Relaxed structures from a DFT study of one Au atom on free-standing pristine monolayer 1T-ZrS2

They can include metastable forms and reference structures, such as a clean host or a free molecule. Learned potentials proposed many of the starting structures, and made any amorphous part.

A slab (AuS32Zr16, net moment 1 μB), relaxed in r2SCAN+rVV10:
49
Lattice="14.7135 0 0 -7.3568 12.7423 0 0 0 17" pbc="T T F"
S 8.259 8.857 6.591
S -0.919 5.817 6.803
S 2.748 5.824 6.805
S 6.445 5.771 6.777
S 10.113 5.769 6.785
S -2.754 9.047 6.78
S 0.914 9.065 6.777
S 4.606 9.07 6.81
S 4.551 2.624 6.914
S 8.263 2.596 6.882
S -0.943 12.231 6.866
S 2.755 12.228 6.865
S -4.637 12.315 6.923
S 0.879 2.564 7.042
S 12.036 2.586 6.976
S 6.453 12.336 6.99
Zr 8.305 10.874 7.883
Zr 6.394 7.825 8.178
Zr 10.176 7.855 8.19
Zr -0.915 7.963 8.204
Zr 2.739 7.974 8.201
Zr 10.112 1.602 8.344
Zr 8.282 4.738 8.283
Zr 11.972 4.727 8.263
Zr 0.912 4.809 8.263
Zr 4.581 4.76 8.278
Zr -2.769 11.131 8.281
Zr 0.901 11.148 8.299
Zr 4.562 11.166 8.273
Zr 6.44 1.573 8.369
Zr 2.788 1.664 8.485
Zr -0.872 1.612 8.672
S 8.275 6.895 9.637
S -4.701 10.038 9.578
S 6.437 3.733 9.743
S 10.108 3.732 9.75
S -2.771 6.936 9.683
S 0.918 6.947 9.676
S 4.604 6.926 9.68
S 6.44 9.955 9.695
S -0.95 10.056 9.706
S 2.754 10.06 9.706
S 4.598 0.463 9.799
S 8.264 0.499 9.791
S 11.87 0.47 9.85
S -0.945 3.898 9.822
S 2.779 3.86 9.784
Au 7.506 11.935 10.338
S 1.024 1.273 10.409

A slab (AuS32Zr16, net moment 1 μB), relaxed in r2SCAN+rVV10:
49
Lattice="14.7135 0 0 -7.3568 12.7423 0 0 0 17" pbc="T T F"
S 4.588 2.651 6.688
S 8.282 2.652 6.688
S 6.436 5.849 6.687
S 2.738 5.852 6.72
S 10.133 5.852 6.722
S 0.926 9.033 6.749
S -0.921 12.191 6.721
S 0.871 2.645 6.775
S 11.999 2.645 6.775
S -0.922 5.831 6.752
S -2.769 9.032 6.75
S 4.582 9.073 6.771
S 8.289 9.073 6.771
S -4.632 12.178 6.774
S 2.79 12.179 6.773
S 6.435 12.213 6.889
Zr 2.788 1.612 8.122
Zr 10.081 1.613 8.121
Zr 6.436 7.928 8.116
Zr 6.435 1.595 8.152
Zr 0.928 4.794 8.198
Zr 4.596 4.779 8.152
Zr 8.273 4.78 8.153
Zr 11.941 4.792 8.2
Zr 2.752 7.95 8.196
Zr 10.12 7.949 8.198
Zr -0.922 7.965 8.152
Zr -2.745 11.154 8.198
Zr 0.9 11.154 8.197
Zr -0.921 1.642 8.277
Zr -6.398 11.126 8.275
Zr 4.554 11.127 8.273
S 4.61 0.548 9.596
S 8.261 0.548 9.596
S 2.778 3.722 9.596
S 6.435 3.718 9.596
S 10.093 3.722 9.597
S -2.752 6.909 9.631
S 0.909 6.91 9.629
S 4.604 6.884 9.593
S 8.267 6.884 9.595
S -0.921 10.079 9.63
S -0.921 3.744 9.689
S -4.577 10.075 9.688
S 2.734 10.076 9.686
S 1.097 0.634 9.778
S 11.772 0.635 9.778
S 6.436 9.878 9.774
Au 6.433 12.209 10.313

A slab (AuS32Zr16, net moment 1 μB), relaxed in r2SCAN+rVV10:
49
Lattice="14.7135 0 0 -7.3568 12.7423 0 0 0 17" pbc="T T F"
S 4.613 8.854 6.592
S -0.92 5.815 6.804
S 2.761 5.768 6.787
S 6.428 5.766 6.777
S 10.125 5.821 6.805
S 0.915 9.044 6.783
S -2.753 9.062 6.778
S 8.268 9.067 6.809
S 4.612 2.594 6.882
S 8.322 2.62 6.915
S -4.595 12.226 6.865
S -0.896 12.228 6.867
S 2.797 12.312 6.922
S 0.839 2.585 6.975
S 11.994 2.562 7.041
S 6.421 12.333 6.989
Zr 4.568 10.872 7.883
Zr 6.48 7.821 8.175
Zr 2.698 7.852 8.194
Zr -4.578 7.971 8.202
Zr -0.926 7.96 8.206
Zr 2.761 1.599 8.343
Zr 0.902 4.724 8.264
Zr 4.592 4.734 8.284
Zr -2.753 4.805 8.261
Zr 8.293 4.755 8.279
Zr -2.741 11.144 8.3
Zr 0.93 11.13 8.283
Zr -6.402 11.161 8.271
Zr 6.434 1.57 8.371
Zr 10.087 1.661 8.485
Zr 13.747 1.61 8.67
S 4.601 6.893 9.638
S 2.862 10.035 9.579
S 2.766 3.728 9.749
S 6.437 3.73 9.745
S -2.758 6.944 9.676
S 0.931 6.933 9.686
S 8.269 6.923 9.678
S 6.434 9.951 9.693
S -4.594 10.058 9.707
S -0.89 10.053 9.706
S 1.004 0.468 9.848
S 4.61 0.496 9.791
S 8.276 0.459 9.801
S -0.896 3.896 9.82
S 10.096 3.857 9.783
Au 5.372 11.931 10.339
S 11.853 1.269 10.408

A slab (AuS32Zr16, net moment 1 μB), relaxed in r2SCAN+rVV10:
49
Lattice="14.7135 0 0 -7.3568 12.7423 0 0 0 17" pbc="T T F"
S 0.92 2.657 6.483
S 4.602 2.679 6.504
S 8.269 2.678 6.506
S 11.949 2.658 6.483
S -0.921 5.813 6.473
S 2.778 5.836 6.506
S 6.436 5.843 6.534
S 10.092 5.836 6.506
S -2.768 9.022 6.462
S 0.925 9.023 6.463
S 4.612 9.009 6.506
S 8.259 9.011 6.507
S -4.626 12.227 6.472
S -0.921 12.221 6.461
S 2.782 12.228 6.472
S 6.436 12.209 6.485
Zr -0.922 1.596 7.778
Zr 2.795 1.599 7.931
Zr 6.435 1.592 7.918
Zr 10.074 1.598 7.934
Zr 0.939 4.812 7.934
Zr 11.93 4.811 7.933
Zr -4.597 7.967 7.92
Zr -0.922 7.966 7.894
Zr 2.754 7.967 7.92
Zr 4.58 11.116 7.931
Zr 8.289 11.115 7.934
Zr -2.761 11.152 7.893
Zr 0.916 11.151 7.894
Zr 4.601 4.783 7.99
Zr 8.269 4.784 7.991
Zr 6.434 7.959 7.992
S -0.922 10.089 9.34
S 1.013 0.48 9.419
S 4.611 0.515 9.36
S 8.259 0.515 9.361
S 11.859 0.477 9.419
S 2.734 3.704 9.404
S 6.435 3.696 9.406
S 10.138 3.704 9.405
S -0.922 3.819 9.415
S -2.752 6.924 9.362
S 0.909 6.924 9.362
S 4.577 6.914 9.407
S 8.293 6.914 9.407
S -4.577 10.085 9.362
S 2.735 10.086 9.361
S 6.435 10.117 9.405
Au 13.793 1.581 10.539

A slab (AuS32Zr16, net moment 1 μB), relaxed in r2SCAN+rVV10:
49
Lattice="14.7135 0 0 -7.3568 12.7423 0 0 0 17" pbc="T T F"
S 0.918 2.678 5.95
S 4.625 2.672 5.952
S 8.273 2.661 6.002
S 11.925 2.672 5.951
S -0.93 5.846 5.989
S 2.766 5.845 5.989
S 6.441 5.838 6.002
S 10.108 5.838 6.002
S -2.762 9.016 5.99
S 0.918 9.027 5.992
S 4.598 9.017 5.99
S 8.275 8.994 5.952
S -4.579 12.2 5.952
S -0.914 12.218 5.99
S 2.75 12.217 5.989
S 6.415 12.2 5.952
Zr 2.785 1.612 7.341
Zr 13.763 1.614 7.342
Zr 8.272 11.113 7.343
Zr 6.439 1.594 7.441
Zr 10.109 1.592 7.435
Zr 0.917 4.782 7.414
Zr 4.593 4.78 7.436
Zr 8.275 4.782 7.446
Zr 11.951 4.782 7.437
Zr -4.598 7.966 7.439
Zr -0.923 7.966 7.432
Zr 2.757 7.969 7.432
Zr 6.429 7.962 7.438
Zr 0.915 11.148 7.431
Zr -2.764 11.155 7.415
Zr 4.598 11.156 7.417
S 0.918 0.533 8.793
S 4.572 0.539 8.848
S 11.976 0.54 8.847
S -0.917 3.692 8.846
S 2.752 3.693 8.846
S -4.619 10.104 8.848
S 6.455 10.105 8.848
S 8.276 0.532 8.877
S 6.429 3.714 8.88
S 10.121 3.713 8.879
S -2.76 6.903 8.878
S 0.918 6.893 8.866
S 4.596 6.903 8.878
S 8.274 6.909 8.88
S -0.929 10.093 8.867
S 2.764 10.092 8.867
Au 0.923 0.529 11.05
